Relaxed surfaces of Cs6BaBr8 (R-3)

Miller indices refer to the conventional cell with roughly a = 10.7 Å, c = 21.7 Å. A slab's termination, or an adsorbate's site, needn't be the most stable one. Unless it was free, the lattice is the bulk crystal's, which may come from another functional.

A (0001) slab (2 Ba, 16 Br and 12 Cs atoms), relaxed in r2SCAN+rVV10:
30
Lattice="10.4848 0 0 -5.2424 9.0801 0 0 0 26.944" pbc="T T F"
Br -1.33 2.34 8.208
Br 3.88 6.758 8.208
Br -2.551 9.062 8.208
Cs 6.336 0.04 8.292
Cs 2.109 3.573 8.292
Cs 7.282 5.467 8.292
Ba 0 0 9.912
Br 0 6.053 9.876
Br 5.242 3.027 10.051
Br 7.832 0.051 11.724
Br 1.371 2.272 11.724
Cs -1.999 3.655 11.676
Cs 3.076 5.522 11.676
Br 6.525 6.757 11.724
Cs -1.078 8.983 11.676
Br -1.371 3.781 15.22
Br 2.653 6.002 15.22
Br -1.282 8.377 15.22
Cs 7.409 0.532 15.268
Cs 1.999 2.398 15.268
Cs 6.32 6.15 15.268
Br 5.242 3.027 16.893
Ba 0 6.053 17.032
Br 0 0 17.068
Cs 3.203 0.587 18.652
Cs 8.375 2.481 18.652
Br 1.33 3.713 18.736
Cs 4.149 6.013 18.652
Br -2.692 6.072 18.736
Br 1.362 8.375 18.736

A (01-15) slab (3 Ba, 24 Br and 18 Cs atoms), relaxed in r2SCAN+rVV10:
45
Lattice="10.4848 0 0 5.2424 16.6796 0 0 0 30.0872" pbc="T T F"
Cs 12.889 11.432 8.639
Br 9.444 10.33 8.714
Br 2.817 8.079 9.678
Cs 6.46 8.279 9.722
Br 5.364 11.678 10.314
Br 9.16 5.942 10.565
Cs 2.107 4.819 11.223
Ba 10.563 8.725 11.204
Cs 8.529 12.729 11.203
Cs 7.342 3.141 12.002
Br 11.824 11.54 12
Br 3.924 1.9 12.431
Br 5.279 6.023 12.434
Br 7.93 9.581 12.848
Cs 4.221 9.419 12.915
Cs 6.289 16.605 13.507
Br 13.163 16.587 13.467
Br 10.483 3.345 13.78
Br 11.822 7.361 13.803
Cs 8.348 6.299 14.286
Br 9.089 14.473 14.347
Ba 5.242 0.608 15.044
Cs 12.518 13.34 14.961
Cs 3.209 4.556 15.127
Br 6.638 3.423 15.74
Cs 7.379 11.597 15.801
Br 3.905 10.535 16.284
Br 5.244 14.551 16.308
Br 2.564 1.309 16.62
Cs 9.438 1.291 16.58
Br 7.797 8.315 17.239
Cs 11.506 8.477 17.172
Br 10.448 11.873 17.654
Br 11.803 15.996 17.656
Br 3.904 6.356 18.088
Cs 8.385 14.755 18.085
Cs 7.198 5.167 18.884
Ba 5.164 9.172 18.884
Cs 13.62 13.077 18.864
Br 6.567 11.954 19.522
Br 10.363 6.219 19.774
Cs 9.268 9.617 20.365
Br 12.91 9.817 20.409
Cs 2.838 6.464 21.448
Br 6.283 7.567 21.374

A (10-11) slab (2 Ba, 16 Br and 12 Cs atoms), relaxed in r2SCAN+rVV10:
30
Lattice="9.2645 0 0 -3.3315 8.6447 0 0 0 32.8364" pbc="T T F"
Cs 1.137 3.045 8.421
Br 8.025 0.871 9.399
Br 3.728 5.256 9.4
Cs 1.588 8.174 9.779
Br -0.189 5.153 10.863
Br 2.394 1.497 11.424
Cs 6.207 7.073 11.586
Ba 2.619 4.589 12.277
Cs 8.183 2.075 12.782
Br 2.8 7.69 13.061
Br 5.428 4.168 13.706
Cs 3.783 1.083 14.842
Br 1.212 3.844 15.047
Br -2.839 8.303 15.057
Cs 3.645 6.249 16.329
Cs -1.774 5.183 16.508
Br 4.71 3.129 17.78
Br 0.659 7.589 17.79
Cs 1.42 1.705 17.995
Br 5.708 7.264 19.131
Br -0.928 3.743 19.776
Cs 6.284 0.712 20.054
Ba -0.748 6.843 20.559
Cs 4.929 4.359 21.25
Br 2.808 1.29 21.413
Br 2.06 6.28 21.974
Cs 0.283 3.258 23.057
Br 6.442 1.917 23.438
Br -1.857 6.177 23.436
Cs 0.734 8.388 24.416

A (01-12) slab (2 Ba, 16 Br and 12 Cs atoms), relaxed in r2SCAN+rVV10:
30
Lattice="9.2645 0 0 0 10.4848 0 0 0 30.8564" pbc="T T F"
Cs 1.239 2.268 8.537
Br 2.319 9.33 9.06
Br 0.382 5.247 9.933
Cs 8.337 8.409 10.327
Br 3.871 2.702 10.834
Cs 3.693 6.305 10.831
Br 9.052 1.224 11.562
Ba 2.679 10.474 12
Br 5.497 9.039 12.464
Br 1.252 7.824 13.13
Cs 1.36 4.132 13.264
Cs 6.258 2.037 13.578
Br 4.653 5.252 14.217
Br 2.857 1.261 14.923
Cs 7.49 7.438 15.042
Cs 3.646 8.289 15.814
Br 8.279 3.981 15.934
Br 6.482 10.476 16.639
Cs 4.877 3.205 17.278
Cs 0.511 1.11 17.593
Br 0.619 7.903 17.727
Br 5.639 6.688 18.393
Ba 8.457 5.253 18.857
Br 2.083 4.018 19.294
Br 7.265 2.54 20.022
Cs 7.442 9.422 20.026
Cs 2.799 7.319 20.529
Br 1.489 10.48 20.923
Br 8.816 6.397 21.797
Cs 0.633 2.975 22.32
